Relaxed structures: Pnnm RuP2(010) on F-43m SiC(110)

5 cells of RuP2(010) on 6 of SiC(110), with [100] along [1-1-2]; the film is strained by +4.4% and +4.3% in the plane and −1.2% along its normal. The learned potential PET-MAD placed the film on the substrate, for up to three pairs of terminations. DFT then relaxed up to 6 Å on each side of the interface, with the rest of the substrate held and the rest of the film rigid, and the same atoms of each slab alone.

The interface (72 C, 80 P, 40 Ru and 72 Si atoms), relaxed in r2SCAN+rVV10:
264
Lattice="3.0762 4.3503 0 -12.3046 8.7007 0 0 0 53.76" pbc="T T F"
C -0.002 1.129 6.864
C -6.155 5.48 6.864
C -3.079 5.479 6.864
C -0.002 5.479 6.864
C -9.231 9.83 6.864
C -6.155 9.83 6.864
Si -1.542 1.952 7.101
Si -7.694 6.303 7.101
Si -4.618 6.303 7.101
Si -1.542 6.303 7.101
Si -10.77 10.653 7.101
Si -7.694 10.653 7.101
Si -0.001 0.003 8.333
Si -6.154 4.353 8.333
Si -3.077 4.353 8.333
Si -0.001 4.353 8.333
Si -9.23 8.703 8.333
Si -6.154 8.703 8.333
C -4.616 3.291 8.371
C -1.54 3.291 8.371
C 1.536 3.291 8.371
C -10.768 7.641 8.371
C -7.692 7.641 8.371
C -4.616 7.641 8.371
C -0.002 1.085 9.915
Si -1.539 2.173 9.941
Si 1.537 2.173 9.941
C -6.154 5.435 9.915
C -3.078 5.435 9.915
C -0.002 5.435 9.915
Si -7.692 6.523 9.941
Si -4.616 6.523 9.941
Si -1.539 6.523 9.941
C -9.23 9.785 9.915
C -6.154 9.785 9.915
Si -7.692 10.873 9.941
Si -0.001 0.003 11.456
C -4.616 3.267 11.46
C -1.54 3.267 11.46
C 1.536 3.267 11.46
Si -6.153 4.353 11.456
Si -3.077 4.353 11.456
Si -0.001 4.353 11.456
C -10.768 7.617 11.46
C -7.692 7.617 11.46
C -4.616 7.617 11.46
Si -9.229 8.703 11.456
Si -6.153 8.703 11.456
C 0 1.088 12.994
Si -1.538 2.175 12.994
Si 1.538 2.175 12.994
C -6.152 5.438 12.994
C -3.076 5.438 12.994
C 0 5.438 12.994
Si -7.69 6.526 12.994
Si -4.614 6.526 12.994
Si -1.538 6.526 12.994
C -9.229 9.788 12.994
C -6.152 9.788 12.994
Si -7.69 10.876 12.994
Si 0 0 14.532
C -4.614 3.263 14.532
C -1.538 3.263 14.532
C 1.538 3.263 14.532
Si -6.152 4.35 14.532
Si -3.076 4.35 14.532
Si 0 4.35 14.532
C -10.767 7.613 14.532
C -7.69 7.613 14.532
C -4.614 7.613 14.532
Si -9.229 8.701 14.532
Si -6.152 8.701 14.532
C 0 1.088 16.07
Si -1.538 2.175 16.07
Si 1.538 2.175 16.07
C -6.152 5.438 16.07
C -3.076 5.438 16.07
C 0 5.438 16.07
Si -7.69 6.526 16.07
Si -4.614 6.526 16.07
Si -1.538 6.526 16.07
C -9.229 9.788 16.07
C -6.152 9.788 16.07
Si -7.69 10.876 16.07
Si 0 0 17.608
C -4.614 3.263 17.608
C -1.538 3.263 17.608
C 1.538 3.263 17.608
Si -6.152 4.35 17.608
Si -3.076 4.35 17.608
Si 0 4.35 17.608
C -10.767 7.613 17.608
C -7.69 7.613 17.608
C -4.614 7.613 17.608
Si -9.229 8.701 17.608
Si -6.152 8.701 17.608
C 0.009 1.082 19.139
Si -1.537 2.16 19.125
C -6.158 5.447 19.129
C -3.083 5.444 19.147
C -0.001 5.43 19.134
Si -4.623 6.533 19.149
Si -1.537 6.519 19.13
Si -7.698 6.531 19.156
C -9.219 9.796 19.162
C -6.155 9.784 19.172
Si -10.76 10.878 19.154
Si -7.68 10.886 19.181
C -1.55 3.253 20.638
Si -3.082 8.702 20.644
C 1.551 3.263 20.687
Si -3.075 4.336 20.668
Si -0.001 4.325 20.663
C -7.707 7.61 20.709
C -4.615 7.617 20.692
C -1.544 7.613 20.652
Si -12.295 8.703 20.685
Si -9.21 8.738 20.727
Si -6.171 8.697 20.733
C -10.741 7.642 20.753
Si -1.567 2.147 22.136
C -6.144 5.466 22.15
Si -1.515 6.487 22.147
C 0.008 1.134 22.167
C -3.047 5.41 22.226
C -0.018 5.399 22.184
Si -7.726 6.489 22.224
Si -4.583 6.502 22.235
Si 1.544 2.209 22.272
C -6.194 9.769 22.323
C -9.198 9.864 22.266
Si -7.684 10.957 22.348
C -4.588 3.29 23.624
Si -3.092 8.651 23.563
C -1.559 3.163 23.688
Si 2.813 4.534 23.734
C -7.761 7.553 23.75
C -4.53 7.559 23.727
C 1.51 3.285 23.753
Si -3.019 4.304 23.753
Si -0.034 4.291 23.763
C -10.763 7.917 23.944
Si -6.102 8.548 23.851
Si -9.087 8.929 23.889
P -1.396 1.9 25.02
P -1.545 6.837 25.215
P -8.206 6.733 25.305
P -6.434 5.303 25.557
P -11.325 8.254 25.677
Ru -8.201 10.344 25.84
P -2.81 5.061 25.942
Ru -0.235 5.255 25.93
Ru -3.519 7.44 26.039
Ru 1.863 3.368 26.069
Ru -5.686 9.07 26.165
P -0.377 3.026 26.686
P -10.272 9.936 26.744
P -7.743 8.291 26.82
P -5.443 6.701 26.905
P 2.276 4.232 28.175
P -0.134 5.994 28.162
P -2.693 7.789 28.186
P -7.551 11.255 28.172
P -5.164 9.577 28.33
Ru -1.003 2.255 28.914
Ru -10.836 9.185 28.917
Ru -3.516 3.942 28.951
Ru -5.944 5.798 28.974
Ru -8.408 7.512 28.952
P 1.232 2.825 29.641
P -1.214 4.559 29.611
P -3.679 6.301 29.63
P -8.618 9.812 29.63
P -6.16 8.077 29.698
P -1.524 1.542 31.1
P -3.985 3.282 31.1
P -6.446 5.022 31.1
P -8.907 6.762 31.1
P -11.368 8.503 31.1
Ru 1.762 3.576 31.819
Ru -0.699 5.316 31.819
Ru -3.16 7.057 31.819
Ru -5.621 8.797 31.819
Ru -8.082 10.537 31.819
P -0.491 3.001 32.536
P -2.952 4.741 32.536
P -5.413 6.481 32.536
P -7.874 8.221 32.536
P -10.335 9.961 32.536
P 2.278 4.306 34.011
P -0.183 6.047 34.011
P -2.644 7.787 34.011
P -5.105 9.527 34.011
P -7.566 11.267 34.011
Ru -1.006 2.268 34.731
Ru -3.466 4.008 34.731
Ru -5.927 5.748 34.731
Ru -8.388 7.489 34.731
Ru -10.849 9.229 34.731
P 1.249 2.845 35.446
P -1.212 4.585 35.446
P -3.673 6.325 35.446
P -6.134 8.066 35.446
P -8.595 9.806 35.446
P -1.524 1.542 36.923
P -3.985 3.282 36.923
P -6.446 5.022 36.923
P -8.907 6.762 36.923
P -11.368 8.503 36.923
Ru 1.762 3.576 37.641
Ru -0.699 5.316 37.641
Ru -3.16 7.057 37.641
Ru -5.621 8.797 37.641
Ru -8.082 10.537 37.641
P -0.491 3.001 38.359
P -2.952 4.741 38.359
P -5.413 6.481 38.359
P -7.874 8.221 38.359
P -10.335 9.961 38.359
P 2.278 4.306 39.834
P -0.183 6.047 39.834
P -2.644 7.787 39.834
P -5.105 9.527 39.834
P -7.566 11.267 39.834
Ru -1.006 2.268 40.554
Ru -3.466 4.008 40.554
Ru -5.927 5.748 40.554
Ru -8.388 7.489 40.554
Ru -10.849 9.229 40.554
P 1.249 2.845 41.269
P -1.212 4.585 41.269
P -3.673 6.325 41.269
P -6.134 8.066 41.269
P -8.595 9.806 41.269
P -1.531 1.521 42.741
P -3.992 3.261 42.741
P -6.453 5.001 42.741
P -8.914 6.741 42.741
P -11.375 8.481 42.741
Ru 1.762 3.568 43.444
Ru -0.699 5.309 43.444
Ru -3.16 7.049 43.444
Ru -5.621 8.789 43.444
Ru -8.082 10.529 43.444
P -0.492 2.99 44.162
P -2.953 4.73 44.162
P -5.414 6.47 44.162
P -7.875 8.21 44.162
P -10.336 9.951 44.162
P 2.305 4.342 45.649
P -0.156 6.082 45.649
P -2.617 7.822 45.649
P -5.078 9.563 45.649
P -7.539 11.303 45.649
Ru -0.96 2.33 46.267
Ru -3.421 4.07 46.267
Ru -5.882 5.81 46.267
Ru -8.343 7.55 46.267
Ru -10.804 9.29 46.267
P 1.24 2.831 46.919
P -1.221 4.571 46.919
P -3.682 6.311 46.919
P -6.143 8.052 46.919
P -8.604 9.792 46.919

The strained slab of Pnnm RuP2(010) alone (80 P and 40 Ru atoms), relaxed in r2SCAN+rVV10:
120
Lattice="3.0762 4.3503 0 -12.3046 8.7007 0 0 0 34.56" pbc="T T F"
P -1.486 1.357 6.426
P -6.613 4.982 6.426
P -9.003 6.681 6.422
P -11.392 8.37 6.422
Ru 1.862 3.463 7.272
Ru -0.434 5.062 7.312
Ru -3.471 7.208 7.312
Ru -5.743 8.841 7.272
Ru -8.096 10.497 7.269
P -4.106 3.089 7.41
P -2.86 4.851 7.706
P -0.453 2.8 7.823
P -5.596 6.437 7.823
P -7.973 8.132 7.837
P -10.367 9.825 7.837
P 2.267 4.12 9.322
P -5.258 9.441 9.322
P -7.646 11.133 9.321
P -0.17 5.795 9.364
P -2.867 7.702 9.364
Ru -3.592 3.817 9.917
Ru -1.044 2.115 10.051
Ru -6.045 5.652 10.051
Ru -8.483 7.378 10.055
Ru -10.909 9.093 10.055
P 1.191 2.686 10.758
P -1.303 4.386 10.762
P -3.818 6.164 10.762
P -6.252 7.949 10.758
P -8.681 9.671 10.76
P -1.598 1.416 12.214
P -4.059 3.156 12.214
P -6.52 4.896 12.214
P -8.981 6.637 12.214
P -11.442 8.377 12.214
Ru 1.687 3.451 12.932
Ru -0.774 5.191 12.932
Ru -3.235 6.931 12.932
Ru -5.696 8.671 12.932
Ru -8.156 10.411 12.932
P -0.565 2.875 13.65
P -3.026 4.615 13.65
P -5.487 6.355 13.65
P -7.948 8.095 13.65
P -10.409 9.835 13.65
P 2.204 4.181 15.125
P -0.257 5.921 15.125
P -2.718 7.661 15.125
P -5.179 9.401 15.125
P -7.64 11.141 15.125
Ru -1.08 2.142 15.845
Ru -3.541 3.883 15.845
Ru -6.002 5.623 15.845
Ru -8.463 7.363 15.845
Ru -10.924 9.103 15.845
P 1.174 2.719 16.56
P -1.287 4.459 16.56
P -3.748 6.199 16.56
P -6.209 7.94 16.56
P -8.67 9.68 16.56
P -1.598 1.416 18.037
P -4.059 3.156 18.037
P -6.52 4.896 18.037
P -8.981 6.637 18.037
P -11.442 8.377 18.037
Ru 1.687 3.451 18.755
Ru -0.774 5.191 18.755
Ru -3.235 6.931 18.755
Ru -5.696 8.671 18.755
Ru -8.156 10.411 18.755
P -0.565 2.875 19.472
P -3.026 4.615 19.472
P -5.487 6.355 19.472
P -7.948 8.095 19.472
P -10.409 9.835 19.472
P 2.204 4.181 20.948
P -0.257 5.921 20.948
P -2.718 7.661 20.948
P -5.179 9.401 20.948
P -7.64 11.141 20.948
Ru -1.08 2.142 21.667
Ru -3.541 3.883 21.667
Ru -6.002 5.623 21.667
Ru -8.463 7.363 21.667
Ru -10.924 9.103 21.667
P 1.174 2.719 22.383
P -1.287 4.459 22.383
P -3.748 6.199 22.383
P -6.209 7.94 22.383
P -8.67 9.68 22.383
P -1.606 1.395 23.855
P -4.067 3.135 23.855
P -6.527 4.875 23.855
P -8.988 6.615 23.855
P -11.449 8.355 23.855
Ru 1.687 3.442 24.557
Ru -0.774 5.183 24.557
Ru -3.235 6.923 24.557
Ru -5.696 8.663 24.557
Ru -8.157 10.403 24.557
P -0.566 2.864 25.276
P -3.027 4.604 25.276
P -5.488 6.345 25.276
P -7.949 8.085 25.276
P -10.41 9.825 25.276
P 2.23 4.216 26.762
P -0.231 5.957 26.762
P -2.692 7.697 26.762
P -5.153 9.437 26.762
P -7.614 11.177 26.762
Ru -1.035 2.204 27.381
Ru -3.496 3.944 27.381
Ru -5.957 5.684 27.381
Ru -8.418 7.424 27.381
Ru -10.879 9.165 27.381
P 1.165 2.705 28.032
P -1.295 4.446 28.032
P -3.756 6.186 28.032
P -6.217 7.926 28.032
P -8.678 9.666 28.032
